Relaxed surfaces of PdO2 (Pnnm)

Miller indices refer to the conventional cell with roughly a = 15.4 Å, b = 4.3 Å, c = 3.1 Å. A slab's termination, or an adsorbate's site, needn't be the most stable one. Unless it was free, the lattice is the bulk crystal's, which may come from another functional.

A (110) slab (36 O and 18 Pd atoms), relaxed in r2SCAN+rVV10:
54
Lattice="3.0531 0 0 0 15.7549 0 0 0 26.1255" pbc="T T F"
O 1.527 9.746 7.241
O 0 0.182 7.602
O 0 7.353 7.824
Pd 1.527 1.332 8.244
O 1.527 4.811 8.394
Pd 0 9.295 8.362
O 1.527 13.47 8.359
O 0 2.509 8.565
O 0 11.205 8.901
Pd 1.527 6.753 8.975
Pd 0 14.558 9.058
O 1.527 8.654 9.534
Pd 0 4.202 9.553
O 1.527 15.671 9.74
Pd 1.527 12.073 9.809
O 0 6.122 10.133
O 0 13.185 10.512
O 1.527 3.815 10.76
O 1.527 10.735 11.252
O 0 1.367 11.564
O 0 8.498 11.918
Pd 1.527 2.5 12.235
O 1.527 14.627 12.407
O 1.527 5.947 12.488
Pd 0 10.422 12.479
O 0 12.327 13.032
Pd 0 0 13.063
O 0 3.428 13.093
Pd 1.527 7.877 13.063
Pd 0 5.332 13.646
O 1.527 9.808 13.637
O 1.527 1.128 13.719
Pd 1.527 13.255 13.89
O 0 7.257 14.208
O 0 14.388 14.562
O 1.527 5.02 14.874
O 1.527 11.94 15.366
O 0 2.57 15.613
O 0 9.633 15.993
Pd 1.527 3.682 16.317
O 1.527 0.084 16.386
O 1.527 7.101 16.592
Pd 0 11.553 16.572
Pd 0 1.197 17.067
O 0 4.55 17.224
Pd 1.527 9.002 17.151
O 0 13.246 17.561
O 1.527 10.944 17.732
O 1.527 2.285 17.766
Pd 0 6.46 17.764
Pd 1.527 14.423 17.881
O 0 8.402 18.302
O 0 15.573 18.524
O 1.527 6.009 18.884

A (100) slab (12 O and 6 Pd atoms), relaxed in r2SCAN+rVV10 with the first 6 atoms held:
18
Lattice="3.0531 0 0 0 4.2542 0 0 0 28.643" pbc="T T F"
O 0 0.978 12.355
Pd 1.527 4.143 13.007
O 0 3.197 13.918
O 1.527 0.942 14.725
Pd 0 0 15.631
O 1.527 3.312 16.538
O 0 1.247 7.122
Pd 1.527 2.041 8.017
O 0 3.03 8.926
O 1.527 1.066 9.747
Pd 0 2.023 10.656
O 1.527 3.119 11.303
O 0 1.045 17.355
Pd 1.527 0.101 18.27
O 0 3.258 18.909
O 1.527 1.106 19.959
Pd 0 2.227 20.593
O 1.527 3.011 21.515

A (320) slab (72 O and 36 Pd atoms), relaxed in r2SCAN+rVV10 with the first 46 atoms held:
108
Lattice="3.0531 0 0 0 32.9145 0 0 0 27.9225" pbc="T T F"
O 1.527 7.477 11.41
Pd 1.527 4.025 11.581
Pd 1.527 9.466 11.72
Pd 1.527 14.906 11.86
O 1.527 22.458 11.931
O 1.527 11.455 12.03
O 1.527 0.449 12.184
O 0 5.049 12.332
O 0 16.113 12.379
O 0 27.218 12.461
Pd 0 7.004 12.635
Pd 0 1.65 12.7
Pd 0 29.21 12.766
O 0 8.996 12.94
O 0 20.101 13.022
O 0 31.165 13.069
O 1.527 2.85 13.217
O 1.527 24.759 13.37
O 1.527 13.756 13.469
Pd 1.527 21.307 13.541
Pd 1.527 26.748 13.681
Pd 1.527 32.189 13.82
O 1.527 6.825 13.892
O 1.527 28.737 13.991
O 1.527 17.731 14.144
O 0 0.481 14.339
O 0 22.331 14.292
O 0 11.586 14.422
Pd 0 24.286 14.596
Pd 0 13.577 14.726
Pd 0 18.932 14.661
O 0 26.278 14.9
O 0 4.468 14.983
O 0 15.533 15.03
O 1.527 20.132 15.178
O 1.527 9.126 15.331
O 1.527 31.038 15.43
Pd 1.527 5.675 15.502
Pd 1.527 11.115 15.641
Pd 1.527 16.556 15.781
O 1.527 24.107 15.853
O 1.527 13.105 15.952
O 1.527 2.098 16.105
O 0 6.698 16.253
O 0 17.763 16.3
O 0 28.868 16.382
O 0 1.277 7.261
Pd 1.527 2.516 7.7
O 1.527 6.135 7.742
O 1.527 27.931 7.693
O 0 3.751 7.752
O 1.527 31.809 8.32
O 0 25.63 8.58
Pd 0 5.455 8.744
Pd 0 0.071 8.868
Pd 0 27.628 8.861
O 0 29.6 9.135
O 0 18.492 9.168
O 1.527 1.259 9.397
O 1.527 23.174 9.461
O 1.527 12.242 9.628
Pd 1.527 19.704 9.689
Pd 1.527 25.175 9.795
O 0 20.908 9.895
Pd 1.527 30.585 9.921
O 1.527 5.118 9.96
O 1.527 27.134 10.103
O 1.527 16.103 10.228
O 0 9.934 10.505
O 0 31.781 10.472
Pd 0 22.705 10.684
Pd 0 11.933 10.795
Pd 0 17.278 10.772
O 0 2.823 11.049
O 0 24.684 11.021
O 0 13.908 11.091
O 1.527 18.464 11.32
O 1.527 29.401 11.509
Pd 0 3.308 16.612
Pd 0 8.658 16.573
Pd 0 30.831 16.698
O 0 10.655 16.878
O 0 21.715 16.898
O 1.527 4.49 17.138
O 1.527 26.406 17.264
Pd 1.527 22.919 17.44
O 0 32.622 17.506
O 1.527 15.794 17.616
Pd 1.527 28.362 17.599
Pd 1.527 0.905 17.742
O 1.527 8.375 17.751
O 1.527 30.372 17.928
O 0 13.209 18.012
O 1.527 19.306 18.008
O 0 2.126 18.246
O 0 23.914 18.216
Pd 0 20.514 18.511
Pd 0 25.889 18.498
Pd 0 15.088 18.662
O 0 27.886 18.805
O 1.527 21.696 19.044
Pd 1.527 12.46 19.121
O 0 16.837 19.63
Pd 1.527 18.075 19.687
O 1.527 25.571 19.662
O 1.527 14.35 19.766
O 0 11.718 20.034
O 0 19.318 20.125

A (211) slab (60 O and 30 Pd atoms), relaxed in r2SCAN+rVV10:
90
Lattice="5.2364 0 0 -1.6762 15.9602 0 0 0 26.5484" pbc="T T F"
O 4.037 2.842 7.283
O 2.615 0.154 7.542
O -0.048 13.333 7.692
O -1 10.691 8.031
O 2.595 14.159 7.951
Pd 3.545 12.541 8.22
Pd 4.791 4.233 8.345
O 3.566 7.785 8.543
Pd 3.557 1.473 8.566
Pd 2.816 9.6 8.625
O 1.873 11.389 8.58
Pd 0.902 14.604 8.781
O 2.891 4.858 8.998
Pd 2.113 6.666 9.046
O 1.169 8.451 8.976
O 0.306 5.756 9.343
O 1.934 2.175 9.46
O 4.468 2.86 9.784
O -0.777 15.252 9.795
O 3.397 0.061 9.983
O 3.57 12.405 10.182
O 0.911 13.407 10.418
Pd 1.762 11.653 10.549
Pd 2.806 3.614 10.587
O 2.633 9.808 10.591
Pd 1.759 0.745 10.894
O 0.114 10.571 10.9
O 1.817 6.938 11.038
Pd 0.971 8.751 10.954
Pd -0.847 13.854 11.232
Pd 0.175 5.856 11.324
O -0.688 7.686 11.291
O 1.02 4.074 11.355
O 3.632 5.034 11.673
O 0.102 1.409 11.84
O 2.621 2.194 12.01
O 2.717 14.501 12.178
O -0.022 15.321 12.326
O 1.749 11.685 12.538
O -0.862 12.666 12.834
Pd 0.965 2.86 12.93
O 0.821 9.054 12.942
Pd -0.028 10.879 12.891
O 3.551 9.801 13.22
Pd 0 0 13.274
O 0.009 6.159 13.329
Pd -0.838 7.98 13.274
O 2.739 6.907 13.606
Pd 2.595 13.1 13.618
O 4.422 3.295 13.714
Pd 3.588 5.081 13.657
O 1.811 4.275 14.011
O 3.582 0.64 14.222
O 0.843 1.46 14.371
O 0.939 13.766 14.538
O 3.458 14.552 14.708
O -0.072 10.926 14.876
Pd 3.386 10.104 15.224
O 2.541 11.887 15.193
Pd 4.407 2.106 15.316
O 4.248 8.274 15.258
O 1.744 9.022 15.511
O 3.446 5.389 15.648
Pd 2.589 7.209 15.594
Pd 1.801 15.215 15.655
Pd 1.799 4.307 15.999
O 0.927 6.152 15.957
Pd 0.754 12.346 15.961
O 2.649 2.553 16.13
O -0.01 3.555 16.367
O 0.164 15.899 16.566
O 4.337 0.708 16.754
O -0.907 13.1 16.764
O 1.626 13.785 17.088
O 3.254 10.205 17.205
Pd 1.447 9.295 17.502
O 0.669 11.103 17.55
O 2.391 7.51 17.572
Pd 2.658 1.356 17.767
Pd 0.744 6.361 17.924
O 1.688 4.571 17.969
O -0.006 8.176 18.006
Pd 0.003 14.487 17.982
Pd -1.231 11.727 18.204
Pd 0.016 3.419 18.328
O 4.56 5.269 18.518
O 0.966 1.801 18.597
O 3.608 2.628 18.856
O 0.945 15.807 19.006
O -0.477 13.119 19.266

A (321) slab (84 O and 42 Pd atoms), relaxed in r2SCAN+rVV10:
126
Lattice="7.442 0 0 0.0731 16.0479 0 0 0 26.9369" pbc="T T F"
O 7.075 14.701 7.3
O 1.052 1.216 7.533
O 0.529 12.392 7.91
O 6.904 9.904 8.329
O 5.721 7.111 8.385
O 4.543 4.498 8.461
Pd 6.406 13.277 8.452
O 0.6 6.138 8.62
Pd 0.105 8.004 8.609
O 1.798 8.889 8.62
Pd 1.3 10.794 8.575
Pd 0.115 16.015 8.586
Pd 6.358 5.209 8.693
O 3.091 11.428 8.67
Pd 1.506 2.584 8.768
O 4.471 14.073 8.769
O 5.713 0.797 8.888
O 6.992 3.368 8.852
O 5.591 12.05 9.833
O 6.758 14.622 9.852
O 0.593 1.294 10.031
O 1.961 4.057 9.991
O 3.213 6.578 10.012
O 4.392 9.354 9.952
Pd 3.711 12.677 10.012
Pd 4.99 15.454 10.141
Pd 4.989 7.453 10.222
Pd 6.181 10.228 10.167
Pd 6.265 2.155 10.27
Pd 3.818 4.67 10.254
O 4.356 2.763 10.416
O 6.796 8.306 10.418
O 0.623 10.81 10.416
O 1.903 13.529 10.396
O 3.121 0.249 10.495
O 5.609 5.563 10.495
O 4.285 14.092 11.395
O 5.51 0.76 11.517
O 3.087 11.548 11.523
O 6.84 3.476 11.612
O 0.687 6.012 11.619
O 1.88 8.799 11.592
Pd 1.211 12.166 11.719
Pd 3.67 9.683 11.81
Pd 2.492 14.901 11.773
Pd 3.733 1.589 11.89
Pd 1.285 4.107 11.863
Pd 2.478 6.89 11.851
O 1.872 2.233 12.109
O 3.044 4.994 12.129
O 4.266 7.777 12.073
O 5.544 10.287 12.05
O 6.845 12.985 12.108
O 0.693 15.719 12.178
O 1.797 13.529 13.065
O 3.014 0.186 13.154
O 4.331 2.899 13.245
O 5.618 5.427 13.236
O 6.825 8.224 13.214
O 0.58 10.988 13.194
Pd 1.166 9.115 13.448
Pd 6.141 11.605 13.391
Pd 1.228 1.027 13.546
Pd 6.203 3.517 13.489
Pd 7.405 6.316 13.468
Pd 7.442 14.34 13.468
O 6.789 1.643 13.743
O 0.544 4.408 13.723
O 1.751 7.204 13.701
O 3.038 9.732 13.692
O 4.355 12.445 13.783
O 5.645 15.151 13.872
O 4.325 7.638 14.808
O 5.497 10.398 14.828
O 6.749 12.961 14.759
O 0.597 15.694 14.829
O 1.825 2.344 14.887
O 3.103 4.854 14.864
Pd 3.635 11.042 15.047
Pd 3.699 2.948 15.127
Pd 4.891 5.741 15.086
Pd 6.084 8.525 15.074
Pd 6.158 0.465 15.218
Pd 4.95 13.778 15.163
O 5.489 3.832 15.345
O 6.682 6.619 15.318
O 0.529 9.155 15.325
O 4.282 1.083 15.413
O 1.859 11.872 15.42
O 3.157 14.587 15.542
O 1.76 7.068 16.442
O 4.248 12.382 16.442
O 6.746 1.821 16.521
O 0.573 4.325 16.519
O 3.013 9.869 16.521
O 5.539 15.15 16.541
Pd 2.38 5.179 16.715
Pd 3.551 7.961 16.682
Pd 1.104 10.476 16.667
Pd 1.188 2.404 16.77
Pd 2.452 13.225 16.796
O 4.156 6.053 16.925
O 5.408 8.575 16.946
O 6.776 11.337 16.905
Pd 3.731 16.002 16.925
O 2.977 3.278 16.985
O 1.778 0.581 17.104
O 0.684 14.057 17.085
O 1.656 11.834 18.049
O 0.377 9.263 18.085
Pd 1.011 7.423 18.244
Pd 5.863 10.047 18.169
O 2.971 14.606 18.168
O 4.278 1.203 18.267
O 5.571 3.742 18.317
Pd 7.264 4.627 18.328
O 6.768 6.493 18.317
Pd 6.069 1.837 18.362
Pd 7.327 12.664 18.351
O 2.826 8.133 18.476
Pd 1.036 15.402 18.485
O 0.465 2.727 18.607
O 1.648 5.521 18.552
O 6.84 0.239 19.027
O 6.317 11.415 19.404
O 0.367 13.978 19.637

A (100) slab (12 O and 6 Pd atoms), relaxed in r2SCAN+rVV10:
18
Lattice="3.0531 0 0 0 4.2542 0 0 0 28.417" pbc="T T F"
O 1.527 1.302 6.872
Pd 0 2.1 7.761
O 1.527 3.094 8.668
O 0 1.16 9.504
Pd 1.527 2.11 10.409
O 0 3.069 11.294
O 1.527 1.091 12.158
Pd 0 2.051 13.045
O 1.527 3.151 13.683
O 0 1.024 14.734
Pd 1.527 4.178 15.372
O 0 3.218 16.259
O 1.527 0.942 17.123
Pd 0 4.237 18.008
O 1.527 3.288 18.913
O 0 0.967 19.749
Pd 1.527 4.227 20.656
O 0 3.429 21.545

A (210) slab (36 O and 18 Pd atoms), relaxed in r2SCAN+rVV10 with the first 21 atoms held:
54
Lattice="3.0531 0 0 0 17.3929 0 0 0 26.6126" pbc="T T F"
O 1.527 14.06 11.073
Pd 0 15.312 11.451
O 1.527 16.563 11.829
O 0 7.986 12.041
O 1.527 3.196 12.052
Pd 0 9.999 12.12
O 0 11.976 12.2
Pd 1.527 13.078 12.832
O 1.527 5.644 13.222
O 0 14.335 13.211
Pd 1.527 7.656 13.306
O 0 0.977 13.401
O 1.527 9.667 13.391
Pd 1.527 2.234 13.781
O 0 3.336 14.412
Pd 0 5.313 14.493
O 0 7.326 14.571
O 1.527 12.116 14.561
O 1.527 16.142 14.783
Pd 0 0 15.162
O 1.527 1.251 15.54
O 1.527 8.206 7.258
O 1.527 12.165 7.461
Pd 0 13.421 7.9
O 1.527 14.591 8.129
O 0 6.012 8.382
Pd 0 8.025 8.452
O 0 10.026 8.491
Pd 1.527 11.093 9.154
O 1.527 3.649 9.513
Pd 1.527 5.677 9.638
O 0 12.349 9.57
O 1.527 7.657 9.74
O 0 16.328 9.726
Pd 1.527 0.213 10.068
O 0 1.44 10.141
Pd 0 3.304 10.776
O 0 5.31 10.908
O 1.527 10.057 10.854
O 0 9.995 15.722
O 1.527 5.252 15.76
Pd 0 12.006 15.837
O 0 13.872 16.473
Pd 1.527 15.097 16.549
O 1.527 7.654 16.93
O 0 16.386 16.892
Pd 1.527 9.638 16.997
O 1.527 11.664 17.102
O 0 3.065 17.232
Pd 1.527 4.248 17.462
O 0 5.322 18.135
Pd 0 7.302 18.228
O 0 9.322 18.254
O 1.527 7.148 19.427

A (710) slab (72 O and 36 Pd atoms), relaxed in r2SCAN+rVV10 with the first 63 atoms held:
108
Lattice="3.0531 0 0 0 33.4208 0 0 0 30.0327" pbc="T T F"
Pd 0 15.42 11.739
O 1.527 2.54 11.762
Pd 1.527 32.329 11.84
O 1.527 28.698 11.881
O 0 31.062 11.926
O 0 23.864 12.078
O 1.527 26.012 12.267
O 1.527 18.781 12.429
O 0 20.929 12.617
O 0 13.731 12.769
O 1.527 16.095 12.814
O 1.527 8.832 12.933
Pd 1.527 12.464 12.856
Pd 0 29.373 12.956
O 0 11.208 13.238
Pd 0 7.582 13.313
Pd 1.527 24.292 13.313
O 0 3.955 13.389
O 1.527 6.331 13.693
Pd 0 19.211 13.67
Pd 1.527 2.699 13.771
O 1.527 32.489 13.812
O 0 1.432 13.857
O 0 27.655 14.009
O 1.527 29.802 14.198
O 1.527 22.572 14.36
O 0 24.72 14.548
O 0 17.522 14.7
O 1.527 19.886 14.745
Pd 1.527 16.255 14.787
O 1.527 12.623 14.864
Pd 0 33.163 14.887
Pd 0 11.372 15.244
O 0 14.998 15.169
Pd 1.527 28.083 15.244
O 0 7.746 15.32
O 1.527 10.122 15.624
Pd 0 23.002 15.601
O 1.527 2.859 15.743
Pd 1.527 6.489 15.702
O 0 5.223 15.788
O 0 31.446 15.94
O 1.527 0.172 16.129
O 1.527 26.363 16.291
O 0 28.511 16.479
O 0 21.312 16.631
Pd 1.527 20.046 16.718
O 1.527 23.677 16.676
Pd 0 3.533 16.818
O 1.527 16.414 16.795
O 0 18.789 17.1
Pd 0 15.163 17.175
Pd 1.527 31.873 17.175
O 0 11.537 17.251
Pd 0 26.793 17.532
Pd 1.527 10.28 17.633
O 1.527 13.912 17.555
O 1.527 6.649 17.674
O 0 9.014 17.719
O 0 1.816 17.871
O 1.527 3.963 18.06
O 1.527 30.154 18.222
O 0 32.301 18.41
O 1.527 30.958 7.17
O 0 25.833 7.503
Pd 0 29.835 7.591
O 1.527 28.529 7.898
O 1.527 21.199 7.966
O 0 23.46 8.037
Pd 1.527 24.727 7.985
O 0 16.438 8.244
O 1.527 1.199 9.037
Pd 0 21.756 9.043
Pd 1.527 16.667 9.4
Pd 0 0.085 9.475
O 0 29.83 9.572
O 1.527 32.214 9.84
Pd 1.527 28.556 9.903
O 1.527 24.921 9.952
O 0 27.279 9.966
O 0 20.055 10.137
O 1.527 22.192 10.314
O 1.527 14.968 10.498
O 0 17.101 10.658
O 1.527 4.953 10.964
Pd 0 25.593 11.027
Pd 0 3.836 11.401
Pd 1.527 20.501 11.364
O 0 0.17 11.46
Pd 1.527 23.841 18.642
O 0 25.127 18.579
O 1.527 27.477 18.6
Pd 0 7.375 18.731
Pd 1.527 2.233 19.118
O 0 22.722 19.106
Pd 0 30.58 19.466
O 1.527 7.852 19.853
O 1.527 0.542 20.171
O 0 2.671 20.34
O 0 28.913 20.509
O 1.527 31.274 20.526
Pd 1.527 27.627 20.571
O 0 26.511 21.037
Pd 0 0.973 21.44
O 1.527 1.511 22.523
Pd 1.527 31.421 22.487
O 0 32.689 22.454
O 0 30.293 22.93

A (010) slab (36 O and 18 Pd atoms), relaxed in r2SCAN+rVV10:
54
Lattice="3.0531 0 0 0 15.1697 0 0 0 27.0305" pbc="T T F"
O 0 1.664 7.237
O 0 11.733 7.345
O 1.527 14.212 7.291
Pd 1.527 2.572 8.185
Pd 0 15.076 8.25
Pd 1.527 12.462 8.308
O 0 3.62 8.825
O 1.527 0.804 9.209
O 1.527 5.905 9.275
O 1.527 10.776 9.348
O 0 13.381 9.274
O 0 8.48 9.421
Pd 0 4.998 10.224
Pd 1.527 7.597 10.372
Pd 0 10.193 10.462
O 1.527 4.334 11.296
O 0 6.686 11.315
O 0 1.783 11.358
O 1.527 9.295 11.432
O 0 11.895 11.473
O 1.527 14.29 11.47
Pd 1.527 2.661 12.337
Pd 0 0.033 12.404
Pd 1.527 12.573 12.541
O 1.527 0.929 13.355
O 0 3.309 13.431
O 0 13.505 13.47
O 1.527 5.92 13.56
O 1.527 10.894 13.6
O 0 8.514 13.676
Pd 0 4.989 14.489
Pd 1.527 7.618 14.627
Pd 0 10.246 14.694
O 0 1.71 15.599
O 1.527 4.31 15.558
O 0 6.705 15.56
O 1.527 9.368 15.672
O 0 11.919 15.735
O 1.527 14.271 15.715
Pd 1.527 2.608 16.569
Pd 0 0.012 16.659
Pd 1.527 12.583 16.806
O 1.527 0.895 17.61
O 0 3.191 17.682
O 1.527 5.797 17.756
O 0 8.388 17.821
O 0 13.49 17.755
O 1.527 11.205 18.205
Pd 0 4.877 18.723
Pd 1.527 7.491 18.781
Pd 0 10.157 18.845
O 1.527 4.148 19.686
O 0 6.627 19.74
O 1.527 9.249 19.793

A (320) slab (72 O and 36 Pd atoms), relaxed in r2SCAN+rVV10 with the first 53 atoms held:
108
Lattice="3.0531 0 0 0 32.9145 0 0 0 28.4276" pbc="T T F"
Pd 1.527 28.889 11.412
O 1.527 3.526 11.484
O 1.527 25.438 11.583
O 1.527 14.432 11.736
O 0 19.032 11.885
O 0 30.096 11.931
O 0 8.287 12.014
Pd 0 20.987 12.188
Pd 0 10.278 12.318
Pd 0 15.632 12.253
O 0 22.978 12.492
O 0 1.169 12.575
O 0 12.233 12.622
O 1.527 16.833 12.77
O 1.527 5.827 12.923
O 1.527 27.739 13.022
Pd 1.527 2.376 13.094
Pd 1.527 7.816 13.233
Pd 1.527 13.257 13.373
O 1.527 20.808 13.445
O 1.527 9.805 13.544
O 1.527 31.714 13.697
O 0 3.399 13.845
O 0 14.463 13.892
O 0 25.569 13.974
Pd 0 5.354 14.149
Pd 0 0 14.214
Pd 0 27.56 14.279
O 0 7.346 14.453
O 0 18.451 14.536
O 0 29.515 14.582
O 1.527 1.201 14.731
O 1.527 23.109 14.884
O 1.527 12.106 14.983
Pd 1.527 19.658 15.055
Pd 1.527 25.098 15.194
Pd 1.527 30.539 15.334
O 1.527 5.176 15.406
O 1.527 27.087 15.505
O 1.527 16.081 15.658
O 0 20.681 15.806
O 0 9.936 15.935
O 0 31.745 15.853
Pd 0 22.637 16.109
Pd 0 11.928 16.24
Pd 0 17.282 16.175
O 0 24.628 16.414
O 0 2.819 16.496
O 0 13.883 16.543
O 1.527 18.483 16.691
O 1.527 7.477 16.844
O 1.527 29.388 16.944
Pd 1.527 4.025 17.015
O 1.527 9.05 7.28
O 1.527 12.952 7.929
O 0 6.741 8.149
Pd 0 8.734 8.446
Pd 0 14.153 8.501
O 0 10.717 8.717
O 0 32.484 8.728
O 1.527 15.294 8.846
O 1.527 4.265 9.017
Pd 1.527 0.784 9.247
O 1.527 26.232 9.178
O 0 1.99 9.445
Pd 1.527 6.268 9.36
Pd 1.527 11.702 9.495
O 1.527 8.224 9.683
O 1.527 30.087 9.783
O 0 12.905 10.047
O 0 23.925 10.055
Pd 0 3.786 10.238
Pd 0 25.923 10.345
Pd 0 31.265 10.327
O 0 5.765 10.582
O 0 16.827 10.599
O 0 27.895 10.642
O 1.527 21.423 10.949
O 1.527 32.449 10.876
O 1.527 10.481 11.067
Pd 1.527 18.025 11.144
Pd 1.527 23.459 11.269
Pd 1.527 9.455 17.158
Pd 1.527 14.887 17.284
O 1.527 22.432 17.361
O 1.527 0.464 17.548
O 1.527 11.491 17.479
O 0 5.02 17.786
O 0 16.098 17.834
O 0 27.136 17.86
Pd 0 1.648 18.099
Pd 0 6.992 18.082
Pd 0 29.121 18.189
O 0 8.989 18.372
O 1.527 2.825 18.644
O 0 20.09 18.571
O 1.527 24.678 18.801
Pd 1.527 21.239 18.936
O 0 30.919 18.977
Pd 1.527 26.642 19.089
O 1.527 6.682 19.249
Pd 1.527 32.126 19.175
O 1.527 28.646 19.41
O 0 0.425 19.696
O 0 22.227 19.73
Pd 0 24.183 20.051
O 0 26.188 20.303
O 1.527 23.894 21.225

A (610) slab (60 O and 30 Pd atoms), relaxed in r2SCAN+rVV10 with the first 59 atoms held:
90
Lattice="3.0531 0 0 0 29.6929 0 0 0 29.9657" pbc="T T F"
O 0 0.034 11.624
O 1.527 14.891 11.631
O 0 19.986 11.611
O 1.527 24.822 11.729
Pd 0 3.657 11.785
O 1.527 22.116 11.939
O 0 27.178 11.928
Pd 1.527 28.448 11.924
O 1.527 2.384 12.083
Pd 0 25.425 12.846
Pd 0 15.239 12.897
Pd 1.527 20.332 12.872
O 1.527 8.587 13.66
O 0 3.691 13.798
Pd 1.527 12.217 13.819
O 0 13.486 13.815
O 1.527 18.548 13.804
O 0 23.643 13.785
O 1.527 28.479 13.902
Pd 0 7.314 13.958
O 1.527 15.842 14.014
O 0 1.142 14.101
Pd 1.527 2.412 14.097
O 0 10.938 14.119
O 0 20.679 14.132
O 1.527 25.774 14.113
O 1.527 6.041 14.256
Pd 1.527 23.989 15.045
Pd 0 29.083 15.02
Pd 0 18.896 15.07
O 1.527 12.244 15.834
O 0 7.348 15.971
Pd 1.527 15.874 15.993
O 0 17.143 15.989
O 1.527 22.205 15.977
O 0 27.3 15.958
O 1.527 2.443 16.076
Pd 0 10.971 16.132
O 1.527 19.499 16.188
O 0 4.8 16.275
Pd 1.527 6.069 16.271
O 0 14.595 16.292
O 0 24.336 16.305
O 1.527 29.431 16.286
O 1.527 9.699 16.43
Pd 0 3.047 17.193
Pd 0 22.553 17.244
Pd 1.527 27.646 17.218
O 0 1.264 18.131
O 0 11.005 18.145
O 1.527 6.101 18.249
Pd 1.527 19.531 18.166
O 0 20.8 18.162
O 1.527 25.862 18.151
O 0 8.457 18.448
Pd 1.527 9.726 18.444
O 1.527 23.157 18.361
O 1.527 3.395 18.459
O 0 27.993 18.479
O 1.527 27.46 7.229
Pd 0 26.303 7.55
O 1.527 24.979 7.741
O 1.527 1.225 9.28
O 1.527 21.348 9.531
O 0 26.131 9.517
Pd 0 0.083 9.64
O 0 23.564 9.703
Pd 1.527 24.83 9.747
O 1.527 28.466 9.921
Pd 0 21.782 10.655
O 1.527 4.791 11.398
O 0 18.387 18.561
Pd 1.527 1.613 19.407
Pd 0 6.687 19.36
Pd 0 26.208 19.422
O 0 4.936 20.32
Pd 1.527 23.188 20.333
O 0 24.476 20.356
O 1.527 29.553 20.356
O 1.527 26.837 20.523
O 1.527 7.049 20.632
O 0 1.981 20.662
O 0 22.041 20.719
Pd 0 0.217 21.648
Pd 1.527 5.278 21.606
Pd 1.527 26.874 22.489
O 0 28.141 22.544
O 1.527 0.7 22.759
O 0 5.425 22.775
O 0 25.718 22.855

A (310) slab (48 O and 24 Pd atoms), relaxed in r2SCAN+rVV10 with the first 40 atoms held:
72
Lattice="3.0531 0 0 0 19.8244 0 0 0 29.7614" pbc="T T F"
Pd 1.527 19.022 11.479
Pd 0 2.355 11.602
Pd 0 9.253 11.649
Pd 1.527 12.41 11.772
O 0 0.398 11.893
O 0 7.261 11.949
O 0 13.717 11.91
O 1.527 2.557 12.855
O 1.527 9.165 12.959
O 1.527 15.786 13.116
Pd 1.527 7.173 13.253
Pd 0 17.086 13.253
O 1.527 18.386 13.39
O 1.527 5.182 13.547
O 1.527 11.789 13.651
O 0 0.63 14.596
O 0 7.086 14.557
O 0 13.949 14.614
Pd 1.527 1.936 14.734
Pd 0 5.094 14.857
Pd 0 11.992 14.904
Pd 1.527 15.149 15.027
O 0 3.137 15.148
O 0 9.999 15.204
O 0 16.455 15.165
O 1.527 5.296 16.111
O 1.527 11.904 16.215
O 1.527 18.524 16.371
Pd 0 0 16.508
Pd 1.527 9.912 16.508
O 1.527 1.3 16.646
O 1.527 7.921 16.802
O 1.527 14.528 16.906
O 0 9.825 17.813
O 0 3.369 17.852
O 0 16.688 17.869
Pd 1.527 4.675 17.989
Pd 0 7.833 18.113
Pd 0 14.73 18.159
Pd 1.527 17.888 18.283
O 1.527 6.399 7.099
O 0 8.429 8.065
Pd 0 6.462 8.306
Pd 1.527 9.615 8.506
O 0 10.822 8.49
O 0 4.468 8.642
O 1.527 6.358 9.645
Pd 1.527 4.395 9.939
O 1.527 13.092 9.89
Pd 0 14.418 10.047
O 1.527 15.609 10.012
O 1.527 2.369 10.288
O 1.527 9.042 10.398
O 0 4.333 11.249
O 0 11.212 11.345
O 0 17.711 11.317
O 0 5.873 18.417
O 0 19.199 18.444
O 0 12.753 18.513
O 1.527 8.044 19.364
O 1.527 14.717 19.473
O 1.527 1.476 19.749
Pd 0 2.667 19.715
Pd 1.527 12.691 19.822
O 1.527 3.994 19.872
O 1.527 10.728 20.116
O 0 12.618 21.119
O 0 6.264 21.271
Pd 1.527 7.47 21.256
Pd 0 10.623 21.455
O 0 8.657 21.696
O 1.527 10.686 22.663
